Relaxed crystal structures

CdGeAsP (I212121), relaxed in HSE06:
{"group": "I2_12_12_1", "cell": {"a": 5.827, "b": 5.903, "c": 11.092}, "sites": [["Cd", "4c", 0, 0.25, 0.1171], ["Ge", "4c", 0, 0.25, 0.6216], ["As", "4a", 0.2759, 0, 0.25], ["P", "4b", 0.25, 0.5368, 0]]}
